Relaxed crystal structures

NaSnAsTe (P3m1), relaxed in r2SCAN:
{"group": "P3m1", "cell": {"a": 4.294, "c": 7.72}, "sites": [["As", "1a", 0, 0, 0], ["Sn", "1b", "1/3", "2/3", 0.1507], ["Te", "1b", "1/3", "2/3", 0.4934], ["Na", "1c", "2/3", "1/3", 0.7075]]}

NaSnAsTe (Pca21), relaxed in r2SCAN:
{"group": "Pca2_1", "cell": {"a": 7.158, "b": 10.912, "c": 6.676}, "sites": [["Sn", "4a", 0.0931, 0.1058, 0], ["As", "4a", 0.0544, 0.1034, 0.3921], ["Te", "4a", 0.0075, 0.6599, 0.4065], ["Na", "4a", 0.0505, 0.632, 0.9216]]}

AgSiAsTe (Pca21), relaxed in r2SCAN:
{"group": "Pca2_1", "cell": {"a": 6.877, "b": 9.284, "c": 6.427}, "sites": [["Si", "4a", 0.1008, 0.108, 0], ["As", "4a", 0.0718, 0.0976, 0.3752], ["Te", "4a", -0.0132, 0.639, 0.4167], ["Ag", "4a", 0.1329, 0.6878, 1.0214]]}

LiSnAsTe (Pca21), relaxed in r2SCAN:
{"group": "Pca2_1", "cell": {"a": 7.435, "b": 9.136, "c": 7.012}, "sites": [["Sn", "4a", 0.0958, 0.1045, 0], ["As", "4a", 0.0692, 0.1336, 0.378], ["Te", "4a", 0.0498, 0.6403, 0.374], ["Li", "4a", 0.1009, 0.6234, 0.9903]]}

KSnAsTe (Pca21), relaxed in r2SCAN:
{"group": "Pca2_1", "cell": {"a": 7.269, "b": 11.591, "c": 6.958}, "sites": [["Sn", "4a", 0.0938, 0.0981, 0], ["As", "4a", 0.0619, 0.0928, 0.3813], ["Te", "4a", -0.0015, 0.6779, 0.4209], ["K", "4a", 0.0128, 0.6298, 0.9252]]}

LiSn2As3 (Cmc21), relaxed in r2SCAN:
{"group": "Cmc2_1", "cell": {"a": 12.693, "b": 7.354, "c": 6.961}, "sites": [["Li", "4a", 0, 0.3454, 0], ["Sn", "8b", 0.1635, 0.8344, -0.0141], ["As", "8b", 0.1617, 0.8242, 0.3686], ["As", "4a", 0, 0.3349, 0.3612]]}

LiSnAsTe (Pca21), relaxed in PBEsol:
{"group": "Pca2_1", "cell": {"a": 7.367, "b": 9.037, "c": 6.933}, "sites": [["Sn", "4a", 0.1018, 0.1011, 0], ["As", "4a", 0.0617, 0.1408, 0.378], ["Te", "4a", 0.0413, 0.6431, 0.3588], ["Li", "4a", 0.1126, 0.6167, 0.9786]]}

LiSnAsTe (Pmn21), relaxed in PBEsol:
{"group": "Pmn2_1", "cell": {"a": 4.28, "b": 8.865, "c": 6.065}, "sites": [["Sn", "2a", 0, 0.1066, 0], ["As", "2a", 0, 0.8589, 0.7603], ["Te", "2a", 0, 0.3638, 0.7561], ["Li", "2a", 0, 0.6175, 1.004]]}

NaSn2As3 (Cmc21), relaxed in PBEsol:
{"group": "Cmc2_1", "cell": {"a": 13.495, "b": 7.528, "c": 6.555}, "sites": [["Na", "4a", 0, 0.4223, 0], ["Sn", "8b", 0.1598, 0.8537, 0.0963], ["As", "8b", 0.1713, 0.8049, 0.4971], ["As", "4a", 0, 0.2098, 0.3789]]}

LiGe2As3 (Cmc21), relaxed in r2SCAN:
{"group": "Cmc2_1", "cell": {"a": 12.056, "b": 7.022, "c": 6.568}, "sites": [["Li", "4a", 0, 0.3509, 0.005], ["Ge", "8b", 0.1658, 0.842, 0.0001], ["As", "8b", 0.1692, 0.8279, 0.3777], ["As", "4a", 0, 0.3092, 0.3826]]}

LiAlSn2As4 (Pc), relaxed in r2SCAN:
{"group": "Pn", "cell": {"a": 8.27, "b": 7.24, "c": 6.862, "beta": 89.91}, "sites": [["Li", "2a", 0.625, 0.8401, 0.003], ["Al", "2a", 0.376, 0.663, 0.4998], ["Sn", "2a", 0.1246, 0.8244, 0.0003], ["Sn", "2a", 0.8735, 0.6598, 0.5011], ["As", "2a", 0.6144, 0.833, 0.3698], ["As", "2a", 0.1351, 0.8324, 0.3836], ["As", "2a", 0.3872, 0.675, 0.8608], ["As", "2a", 0.8623, 0.6579, 0.8848]]}
